Relaxed structures from a DFT study of a neutral Pb atom on Si's site in clean Si(001)-2×1

They can include metastable forms and reference structures, such as a clean host or a free molecule. Learned potentials proposed many of the starting structures, and made any amorphous part.

A slab (H32PbSi223), relaxed in r2SCAN+rVV10 with the first 64 atoms held:
256
Lattice="15.3748 0 0 0 15.3748 0 0 0 32.5" pbc="T T F"
H 1.133 1.922 6
H 2.711 1.922 6
H 4.977 1.922 6
H 6.554 1.922 6
H 8.82 1.922 6
H 10.398 1.922 6
H 12.664 1.922 6
H 14.242 1.922 6
H 1.133 5.766 6
H 2.711 5.766 6
H 4.977 5.766 6
H 6.554 5.766 6
H 8.82 5.766 6
H 10.398 5.766 6
H 12.664 5.766 6
H 14.242 5.766 6
H 1.133 9.609 6
H 2.711 9.609 6
H 4.977 9.609 6
H 6.554 9.609 6
H 8.82 9.609 6
H 10.398 9.609 6
H 12.664 9.609 6
H 14.242 9.609 6
H 1.133 13.453 6
H 2.711 13.453 6
H 4.977 13.453 6
H 6.554 13.453 6
H 8.82 13.453 6
H 10.398 13.453 6
H 12.664 13.453 6
H 14.242 13.453 6
Si 0 1.922 6.968
Si 3.844 1.922 6.968
Si 7.687 1.922 6.968
Si 11.531 1.922 6.968
Si 0 5.766 6.968
Si 3.844 5.766 6.968
Si 7.687 5.766 6.968
Si 11.531 5.766 6.968
Si 0 9.609 6.968
Si 3.844 9.609 6.968
Si 7.687 9.609 6.968
Si 11.531 9.609 6.968
Si 0 13.453 6.968
Si 3.844 13.453 6.968
Si 7.687 13.453 6.968
Si 11.531 13.453 6.968
Si 0 0 8.327
Si 3.844 0 8.327
Si 7.687 0 8.327
Si 11.531 0 8.327
Si 0 3.844 8.327
Si 3.844 3.844 8.327
Si 7.687 3.844 8.327
Si 11.531 3.844 8.327
Si 0 7.687 8.327
Si 3.844 7.687 8.327
Si 7.687 7.687 8.327
Si 11.531 7.687 8.327
Si 0 11.531 8.327
Si 3.844 11.531 8.327
Si 7.687 11.531 8.327
Si 11.531 11.531 8.327
Si 1.922 0 9.681
Si 5.765 0 9.687
Si 9.609 0 9.681
Si 13.453 0 9.682
Si 1.922 3.843 9.681
Si 5.766 3.843 9.689
Si 9.61 3.843 9.681
Si 13.453 3.843 9.688
Si 1.922 7.687 9.681
Si 5.765 7.687 9.688
Si 9.609 7.687 9.681
Si 13.453 7.687 9.687
Si 1.922 11.532 9.681
Si 5.766 11.531 9.689
Si 9.61 11.532 9.681
Si 13.453 11.532 9.688
Si 1.922 1.921 11.037
Si 5.766 1.921 11.05
Si 9.609 1.921 11.037
Si 13.453 1.917 11.044
Si 1.922 5.765 11.037
Si 9.61 5.765 11.037
Si 13.453 5.766 11.049
Si 1.922 9.61 11.037
Si 9.61 9.61 11.037
Si 13.453 9.609 11.049
Si 1.922 13.454 11.037
Si 5.766 13.454 11.05
Si 9.609 13.454 11.037
Si 13.453 13.458 11.044
Si 5.766 5.765 11.05
Si 5.766 9.609 11.05
Si 0.005 1.916 12.397
Si 3.837 1.92 12.403
Si 7.694 1.92 12.403
Si 11.526 1.916 12.398
Si 0.007 5.764 12.401
Si 3.836 5.765 12.403
Si 7.695 5.764 12.402
Si 11.524 5.765 12.402
Si 0.007 9.61 12.401
Si 3.836 9.61 12.402
Si 7.695 9.61 12.402
Si 11.524 9.61 12.402
Si 0.005 13.459 12.397
Si 3.837 13.455 12.403
Si 7.694 13.454 12.403
Si 11.526 13.459 12.398
Si 0.018 0 13.765
Si 3.837 0 13.767
Si 7.703 0 13.766
Si 11.522 0 13.767
Si 0.001 3.836 13.752
Si 3.827 3.842 13.76
Si 7.695 3.842 13.761
Si 11.522 3.837 13.752
Si 0.015 7.687 13.76
Si 3.834 7.688 13.762
Si 7.705 7.687 13.761
Si 11.524 7.688 13.762
Si 0.001 11.538 13.752
Si 3.827 11.533 13.76
Si 7.695 11.532 13.761
Si 11.522 11.538 13.752
Si 5.771 0 15.103
Si 13.459 0 15.099
Si 1.907 3.83 15.131
Si 5.76 3.843 15.097
Si 9.615 3.831 15.132
Si 13.448 3.842 15.096
Si 1.925 7.687 15.146
Si 5.771 7.688 15.093
Si 9.615 7.687 15.147
Si 13.459 7.687 15.098
Si 1.907 11.544 15.131
Si 5.76 11.532 15.097
Si 9.615 11.544 15.132
Si 13.448 11.532 15.096
Si 1.929 0 15.154
Si 9.611 0 15.154
Si 13.454 1.923 16.447
Si 5.765 5.767 16.443
Si 13.454 5.765 16.447
Si 5.766 9.608 16.443
Si 13.454 9.61 16.447
Si 13.454 13.452 16.447
Si 1.925 1.924 16.523
Si 5.766 1.924 16.452
Si 9.606 1.924 16.523
Si 1.905 5.747 16.494
Si 9.625 5.747 16.496
Si 1.905 9.628 16.495
Si 9.625 9.627 16.496
Si 1.925 13.451 16.523
Si 5.766 13.451 16.452
Si 9.606 13.451 16.523
Si 11.568 1.923 17.842
Si 15.339 1.925 17.844
Si 3.858 5.738 17.809
Si 7.671 5.74 17.812
Si 11.57 5.766 17.843
Si 15.336 5.766 17.845
Si 3.858 9.636 17.809
Si 7.672 9.636 17.812
Si 11.57 9.608 17.843
Si 15.336 9.609 17.845
Si 11.568 13.45 17.842
Si 15.338 13.451 17.843
Si 3.886 1.925 17.853
Si 7.646 1.926 17.853
Si 3.886 13.449 17.853
Si 7.646 13.45 17.853
Si 3.715 7.687 19.083
Si 7.748 7.688 19.091
Si 3.882 0 19.213
Si 7.602 0 19.211
Si 11.561 -0.001 19.197
Si 15.298 0 19.197
Si 3.928 3.848 19.217
Si 7.654 3.848 19.22
Si 11.614 3.845 19.202
Si 15.344 3.846 19.206
Si 11.579 7.687 19.21
Si 15.272 7.688 19.211
Si 3.929 11.527 19.217
Si 7.654 11.528 19.22
Si 11.614 11.528 19.202
Si 15.343 11.53 19.206
Si 1.894 0.001 20.446
Si 9.579 -0.001 20.444
Si 9.644 3.845 20.448
Si 1.953 11.533 20.45
Si 9.644 11.529 20.449
Si 1.953 3.845 20.45
Si 1.852 7.688 20.46
Si 9.611 7.687 20.454
Si 5.737 0 20.698
Si 13.424 -0.001 20.66
Si 5.796 3.811 20.708
Si 13.482 3.845 20.676
Pb 5.718 7.687 20.74
Si 13.42 7.687 20.68
Si 13.482 11.53 20.676
Si 5.796 11.565 20.707
Si 1.924 1.923 21.781
Si 9.614 1.92 21.778
Si 1.933 5.759 21.796
Si 9.596 5.761 21.792
Si 1.932 9.619 21.794
Si 9.595 9.613 21.792
Si 1.926 13.455 21.782
Si 9.615 13.452 21.78
Si 5.767 1.903 22.106
Si 13.454 1.914 22.065
Si 13.448 5.765 22.083
Si 13.448 9.609 22.083
Si 5.767 13.472 22.106
Si 13.454 13.46 22.065
Si 5.766 5.579 22.274
Si 5.765 9.796 22.274
Si 0.101 1.806 23.309
Si 7.815 1.82 23.337
Si 3.722 2.029 23.344
Si 11.434 2.021 23.314
Si 11.419 5.655 23.33
Si 0.106 5.863 23.325
Si 0.105 9.509 23.324
Si 11.418 9.719 23.329
Si 3.725 13.347 23.347
Si 11.435 13.352 23.316
Si 0.102 13.566 23.309
Si 7.816 13.554 23.338
Si 3.695 5.611 23.411
Si 7.828 5.831 23.402
Si 7.827 9.544 23.401
Si 3.693 9.765 23.408
Si 2.829 0 24.06
Si 10.545 0 24.061
Si 0.96 3.826 24.078
Si 8.745 3.818 24.122
Si 2.861 7.688 24.1
Si 10.545 7.687 24.083
Si 0.961 11.546 24.078
Si 8.745 11.557 24.123
Si 0.606 -0.001 24.778
Si 8.326 0 24.787
Si 3.157 3.802 24.848
Si 10.973 3.825 24.795
Si 0.629 7.687 24.761
Si 8.327 7.688 24.816
Si 10.974 11.549 24.797
Si 3.158 11.572 24.848

A slab (H32PbSi223), relaxed in r2SCAN+rVV10 with the first 64 atoms held:
256
Lattice="15.3748 0 0 0 15.3748 0 0 0 32.5" pbc="T T F"
H 1.133 1.922 6
H 2.711 1.922 6
H 4.977 1.922 6
H 6.554 1.922 6
H 8.82 1.922 6
H 10.398 1.922 6
H 12.664 1.922 6
H 14.242 1.922 6
H 1.133 5.766 6
H 2.711 5.766 6
H 4.977 5.766 6
H 6.554 5.766 6
H 8.82 5.766 6
H 10.398 5.766 6
H 12.664 5.766 6
H 14.242 5.766 6
H 1.133 9.609 6
H 2.711 9.609 6
H 4.977 9.609 6
H 6.554 9.609 6
H 8.82 9.609 6
H 10.398 9.609 6
H 12.664 9.609 6
H 14.242 9.609 6
H 1.133 13.453 6
H 2.711 13.453 6
H 4.977 13.453 6
H 6.554 13.453 6
H 8.82 13.453 6
H 10.398 13.453 6
H 12.664 13.453 6
H 14.242 13.453 6
Si 0 1.922 6.968
Si 3.844 1.922 6.968
Si 7.687 1.922 6.968
Si 11.531 1.922 6.968
Si 0 5.766 6.968
Si 3.844 5.766 6.968
Si 7.687 5.766 6.968
Si 11.531 5.766 6.968
Si 0 9.609 6.968
Si 3.844 9.609 6.968
Si 7.687 9.609 6.968
Si 11.531 9.609 6.968
Si 0 13.453 6.968
Si 3.844 13.453 6.968
Si 7.687 13.453 6.968
Si 11.531 13.453 6.968
Si 0 0 8.327
Si 3.844 0 8.327
Si 7.687 0 8.327
Si 11.531 0 8.327
Si 0 3.844 8.327
Si 3.844 3.844 8.327
Si 7.687 3.844 8.327
Si 11.531 3.844 8.327
Si 0 7.687 8.327
Si 3.844 7.687 8.327
Si 7.687 7.687 8.327
Si 11.531 7.687 8.327
Si 0 11.531 8.327
Si 3.844 11.531 8.327
Si 7.687 11.531 8.327
Si 11.531 11.531 8.327
Si 1.923 0 9.675
Si 5.766 0 9.689
Si 9.609 0 9.68
Si 13.452 0 9.689
Si 1.922 3.843 9.68
Si 5.766 3.843 9.689
Si 9.609 3.843 9.681
Si 13.453 3.843 9.689
Si 1.922 7.687 9.679
Si 5.766 7.687 9.689
Si 9.609 7.687 9.681
Si 13.453 7.687 9.689
Si 1.922 11.532 9.68
Si 5.766 11.532 9.689
Si 9.609 11.532 9.681
Si 13.453 11.532 9.689
Si 1.923 1.917 11.03
Si 9.609 1.921 11.036
Si 1.922 5.766 11.033
Si 9.609 5.766 11.036
Si 1.922 9.609 11.033
Si 9.609 9.609 11.037
Si 1.923 13.458 11.03
Si 9.609 13.454 11.036
Si 5.767 1.921 11.052
Si 13.452 1.921 11.052
Si 5.766 5.765 11.05
Si 13.453 5.765 11.05
Si 5.765 9.61 11.05
Si 13.453 9.61 11.05
Si 5.767 13.454 11.052
Si 13.452 13.454 11.052
Si 0.012 1.915 12.397
Si 3.833 1.918 12.399
Si 7.697 1.921 12.405
Si 11.52 1.921 12.404
Si 0.01 5.765 12.4
Si 3.834 5.766 12.4
Si 7.696 5.765 12.403
Si 11.522 5.765 12.402
Si 0.01 9.61 12.4
Si 3.834 9.61 12.4
Si 7.695 9.609 12.403
Si 11.522 9.61 12.402
Si 0.013 13.46 12.397
Si 3.833 13.458 12.399
Si 7.697 13.454 12.405
Si 11.52 13.454 12.405
Si 0.026 3.836 13.749
Si 0.026 11.538 13.749
Si 0.008 0 13.767
Si 3.826 0 13.765
Si 7.696 0 13.767
Si 11.511 0 13.766
Si 3.828 3.84 13.753
Si 7.705 3.844 13.763
Si 11.52 3.844 13.763
Si 0.012 7.687 13.759
Si 3.826 7.688 13.759
Si 7.695 7.687 13.763
Si 11.515 7.688 13.761
Si 3.828 11.535 13.753
Si 7.705 11.53 13.763
Si 11.52 11.532 13.763
Si 5.76 0 15.101
Si 13.444 0 15.1
Si 1.927 3.842 15.148
Si 5.762 3.836 15.081
Si 13.47 3.828 15.075
Si 1.919 7.688 15.149
Si 5.757 7.687 15.094
Si 9.605 7.688 15.147
Si 13.451 7.687 15.09
Si 1.927 11.532 15.148
Si 5.762 11.538 15.081
Si 13.47 11.546 15.075
Si 1.917 0 15.153
Si 9.603 0 15.156
Si 9.613 3.848 15.156
Si 9.613 11.527 15.156
Si 5.761 1.927 16.444
Si 13.449 1.923 16.447
Si 13.473 5.746 16.413
Si 5.753 5.753 16.426
Si 5.754 9.622 16.427
Si 13.473 9.629 16.414
Si 5.76 13.448 16.444
Si 13.448 13.451 16.447
Si 1.92 1.924 16.523
Si 9.604 1.926 16.526
Si 1.925 5.765 16.52
Si 9.609 5.774 16.527
Si 1.926 9.61 16.52
Si 9.609 9.601 16.527
Si 9.604 13.449 16.526
Si 1.92 13.451 16.523
Si 3.881 1.924 17.846
Si 7.64 1.931 17.845
Si 11.565 1.926 17.849
Si 15.331 1.923 17.843
Si 11.602 5.742 17.809
Si 3.885 5.764 17.844
Si 7.627 5.754 17.827
Si 15.337 5.766 17.838
Si 3.885 9.61 17.845
Si 7.627 9.621 17.827
Si 11.602 9.632 17.809
Si 15.338 9.61 17.838
Si 7.64 13.444 17.845
Si 11.565 13.448 17.849
Si 3.881 13.45 17.846
Si 15.331 13.452 17.843
Si 7.502 7.687 19.139
Si 11.833 7.687 19.081
Si 3.921 0 19.203
Si 7.627 0 19.191
Si 11.596 0 19.205
Si 15.332 0 19.202
Si 3.877 3.846 19.209
Si 15.289 3.848 19.2
Si 7.596 3.853 19.214
Si 11.562 3.852 19.214
Si 0 7.688 19.203
Si 3.922 7.687 19.206
Si 3.877 11.529 19.209
Si 7.597 11.522 19.214
Si 11.563 11.523 19.214
Si 15.289 11.527 19.2
Si 1.944 0 20.438
Si 9.604 0 20.424
Si 1.887 3.844 20.44
Si 1.965 7.687 20.44
Si 1.887 11.532 20.439
Si 9.574 3.804 20.451
Pb 9.71 7.686 20.493
Si 9.574 11.57 20.452
Si 5.784 0 20.682
Si 13.471 0.001 20.673
Si 5.73 3.844 20.692
Si 13.423 3.845 20.682
Si 5.754 7.688 20.707
Si 13.547 7.688 20.691
Si 5.731 11.53 20.692
Si 13.423 11.53 20.682
Si 1.912 1.921 21.773
Si 9.586 1.887 21.758
Si 1.92 5.765 21.773
Si 1.921 9.61 21.771
Si 1.912 13.454 21.773
Si 9.586 13.487 21.759
Si 9.609 5.551 21.985
Si 9.61 9.821 21.983
Si 5.762 1.92 22.089
Si 13.442 1.922 22.075
Si 5.767 5.759 22.11
Si 13.458 5.762 22.095
Si 5.767 9.615 22.109
Si 13.458 9.613 22.095
Si 5.762 13.455 22.09
Si 13.442 13.454 22.076
Si 3.723 1.816 23.319
Si 11.392 1.834 23.279
Si 0.099 2.026 23.317
Si 7.793 2.039 23.326
Si 0.117 5.657 23.326
Si 3.723 5.871 23.327
Si 3.723 9.506 23.326
Si 0.118 9.717 23.325
Si 0.099 13.346 23.318
Si 7.794 13.334 23.327
Si 11.393 13.545 23.28
Si 3.723 13.562 23.319
Si 7.752 5.63 23.438
Si 7.753 9.743 23.437
Si 11.488 5.859 23.456
Si 11.488 9.52 23.454
Si 8.672 -0.001 24.027
Si 0.98 -0.001 24.057
Si 2.838 3.842 24.061
Si 10.553 3.863 24.118
Si 0.993 7.686 24.066
Si 8.651 7.687 24.112
Si 2.838 11.536 24.061
Si 10.554 11.516 24.118
Si 10.889 0.002 24.737
Si 3.202 0.001 24.775
Si 0.616 3.837 24.78
Si 3.213 7.689 24.782
Si 10.878 7.689 24.825
Si 0.616 11.536 24.78
Si 8.298 3.795 24.884
Si 8.299 11.578 24.883

A slab (H32PbSi223), relaxed in r2SCAN+rVV10 with the first 64 atoms held:
256
Lattice="15.3748 0 0 0 15.3748 0 0 0 32.5" pbc="T T F"
H 1.133 1.922 6
H 2.711 1.922 6
H 4.977 1.922 6
H 6.554 1.922 6
H 8.82 1.922 6
H 10.398 1.922 6
H 12.664 1.922 6
H 14.242 1.922 6
H 1.133 5.766 6
H 2.711 5.766 6
H 4.977 5.766 6
H 6.554 5.766 6
H 8.82 5.766 6
H 10.398 5.766 6
H 12.664 5.766 6
H 14.242 5.766 6
H 1.133 9.609 6
H 2.711 9.609 6
H 4.977 9.609 6
H 6.554 9.609 6
H 8.82 9.609 6
H 10.398 9.609 6
H 12.664 9.609 6
H 14.242 9.609 6
H 1.133 13.453 6
H 2.711 13.453 6
H 4.977 13.453 6
H 6.554 13.453 6
H 8.82 13.453 6
H 10.398 13.453 6
H 12.664 13.453 6
H 14.242 13.453 6
Si 0 1.922 6.968
Si 3.844 1.922 6.968
Si 7.687 1.922 6.968
Si 11.531 1.922 6.968
Si 0 5.766 6.968
Si 3.844 5.766 6.968
Si 7.687 5.766 6.968
Si 11.531 5.766 6.968
Si 0 9.609 6.968
Si 3.844 9.609 6.968
Si 7.687 9.609 6.968
Si 11.531 9.609 6.968
Si 0 13.453 6.968
Si 3.844 13.453 6.968
Si 7.687 13.453 6.968
Si 11.531 13.453 6.968
Si 0 0 8.327
Si 3.844 0 8.327
Si 7.687 0 8.327
Si 11.531 0 8.327
Si 0 3.844 8.327
Si 3.844 3.844 8.327
Si 7.687 3.844 8.327
Si 11.531 3.844 8.327
Si 0 7.687 8.327
Si 3.844 7.687 8.327
Si 7.687 7.687 8.327
Si 11.531 7.687 8.327
Si 0 11.531 8.327
Si 3.844 11.531 8.327
Si 7.687 11.531 8.327
Si 11.531 11.531 8.327
Si 1.921 0 9.675
Si 5.766 0 9.689
Si 9.609 0 9.68
Si 13.452 0 9.689
Si 1.922 3.843 9.68
Si 5.766 3.843 9.689
Si 9.61 3.843 9.681
Si 13.453 3.843 9.689
Si 1.922 7.687 9.679
Si 5.766 7.687 9.689
Si 9.609 7.687 9.681
Si 13.453 7.687 9.689
Si 1.922 11.532 9.68
Si 5.766 11.532 9.689
Si 9.61 11.532 9.681
Si 13.453 11.532 9.689
Si 1.921 1.917 11.03
Si 9.61 1.921 11.036
Si 1.922 5.766 11.033
Si 9.61 5.765 11.037
Si 1.922 9.609 11.033
Si 9.609 9.609 11.036
Si 1.921 13.458 11.03
Si 9.61 13.454 11.036
Si 5.767 1.921 11.052
Si 13.452 1.921 11.052
Si 5.766 5.765 11.05
Si 13.453 5.765 11.05
Si 5.766 9.61 11.05
Si 13.453 9.61 11.051
Si 5.767 13.454 11.052
Si 13.452 13.454 11.052
Si 0.011 1.917 12.399
Si 3.831 1.915 12.397
Si 7.698 1.921 12.404
Si 11.521 1.921 12.405
Si 0.01 5.765 12.4
Si 3.834 5.765 12.4
Si 7.696 5.764 12.402
Si 11.523 5.766 12.403
Si 0.01 9.609 12.4
Si 3.834 9.61 12.4
Si 7.696 9.61 12.403
Si 11.523 9.61 12.403
Si 0.011 13.457 12.399
Si 3.832 13.46 12.396
Si 7.698 13.453 12.404
Si 11.521 13.454 12.405
Si 3.818 3.836 13.749
Si 3.818 11.539 13.749
Si 0.018 0 13.765
Si 3.837 0 13.767
Si 7.707 0 13.766
Si 11.523 0 13.767
Si 0.016 3.839 13.753
Si 7.698 3.843 13.763
Si 11.513 3.844 13.763
Si 0.018 7.687 13.759
Si 3.832 7.688 13.759
Si 7.703 7.687 13.761
Si 11.523 7.688 13.763
Si 0.016 11.535 13.753
Si 7.698 11.531 13.763
Si 11.513 11.531 13.763
Si 5.775 0 15.101
Si 13.459 0 15.1
Si 1.918 3.842 15.148
Si 5.748 3.828 15.075
Si 13.457 3.836 15.08
Si 1.925 7.687 15.149
Si 5.768 7.687 15.09
Si 9.613 7.687 15.147
Si 13.461 7.688 15.093
Si 1.918 11.533 15.148
Si 5.748 11.546 15.075
Si 13.457 11.539 15.08
Si 1.928 0 15.153
Si 9.615 0 15.156
Si 9.605 3.848 15.156
Si 9.605 11.527 15.156
Si 5.771 1.923 16.447
Si 13.458 1.927 16.443
Si 5.745 5.746 16.415
Si 13.465 5.753 16.426
Si 5.745 9.629 16.414
Si 13.465 9.622 16.426
Si 13.458 13.448 16.444
Si 5.77 13.451 16.448
Si 1.926 1.924 16.523
Si 9.613 1.925 16.526
Si 1.92 5.765 16.52
Si 9.607 5.774 16.527
Si 1.92 9.61 16.52
Si 9.607 9.601 16.527
Si 9.613 13.449 16.526
Si 1.926 13.451 16.523
Si 3.889 1.923 17.845
Si 11.578 1.931 17.843
Si 15.338 1.925 17.844
Si 7.616 5.742 17.811
Si 3.881 5.765 17.84
Si 11.59 5.754 17.825
Si 15.334 5.765 17.843
Si 3.882 9.609 17.839
Si 7.616 9.633 17.811
Si 11.59 9.62 17.825
Si 15.334 9.611 17.843
Si 11.578 13.443 17.844
Si 3.888 13.452 17.845
Si 15.338 13.451 17.844
Si 7.653 1.927 17.851
Si 7.653 13.449 17.851
Si 7.383 7.688 19.082
Si 11.714 7.687 19.138
Si 3.889 0 19.204
Si 7.621 0 19.208
Si 11.59 0 19.188
Si 15.3 0 19.201
Si 3.931 3.847 19.202
Si 15.343 3.846 19.206
Si 7.654 3.852 19.217
Si 11.62 3.853 19.212
Si 3.845 7.687 19.204
Si 15.298 7.688 19.204
Si 3.931 11.527 19.201
Si 7.654 11.523 19.216
Si 11.62 11.521 19.212
Si 15.343 11.529 19.207
Si 1.9 0 20.438
Si 9.615 -0.001 20.425
Si 1.957 3.844 20.439
Si 1.879 7.687 20.44
Si 1.958 11.531 20.439
Si 9.645 3.803 20.452
Pb 9.507 7.685 20.493
Si 9.644 11.57 20.452
Si 5.748 0 20.678
Si 13.434 0 20.677
Si 5.796 3.844 20.686
Si 13.488 3.846 20.687
Si 5.671 7.687 20.694
Si 13.464 7.688 20.703
Si 5.796 11.532 20.686
Si 13.488 11.529 20.688
Si 1.929 1.922 21.773
Si 9.636 1.886 21.76
Si 1.919 5.765 21.771
Si 1.922 9.61 21.772
Si 1.931 13.453 21.773
Si 9.636 13.487 21.759
Si 9.611 5.551 21.985
Si 9.61 9.82 21.984
Si 5.776 1.921 22.083
Si 13.456 1.921 22.082
Si 5.76 5.762 22.098
Si 13.452 5.76 22.104
Si 5.761 9.613 22.098
Si 13.451 9.615 22.106
Si 5.777 13.454 22.082
Si 13.455 13.454 22.082
Si 0.117 1.815 23.317
Si 7.83 1.829 23.28
Si 3.742 2.029 23.319
Si 11.429 2.041 23.328
Si 3.722 5.657 23.324
Si 0.118 5.868 23.326
Si 0.119 9.504 23.326
Si 3.725 9.72 23.326
Si 3.743 13.349 23.319
Si 11.428 13.337 23.327
Si 7.83 13.544 23.281
Si 0.117 13.558 23.316
Si 11.469 5.635 23.436
Si 11.468 9.745 23.437
Si 7.732 5.856 23.455
Si 7.732 9.518 23.455
Si 10.555 0.002 24.032
Si 2.853 0.001 24.053
Si 0.998 3.839 24.065
Si 8.672 3.859 24.113
Si 2.847 7.689 24.063
Si 10.571 7.689 24.114
Si 1.001 11.534 24.06
Si 8.671 11.514 24.114
Si 8.337 0 24.74
Si 0.632 -0.001 24.772
Si 3.22 3.84 24.781
Si 0.628 7.687 24.781
Si 8.343 7.687 24.827
Si 3.221 11.538 24.781
Si 10.926 3.799 24.881
Si 10.924 11.58 24.883
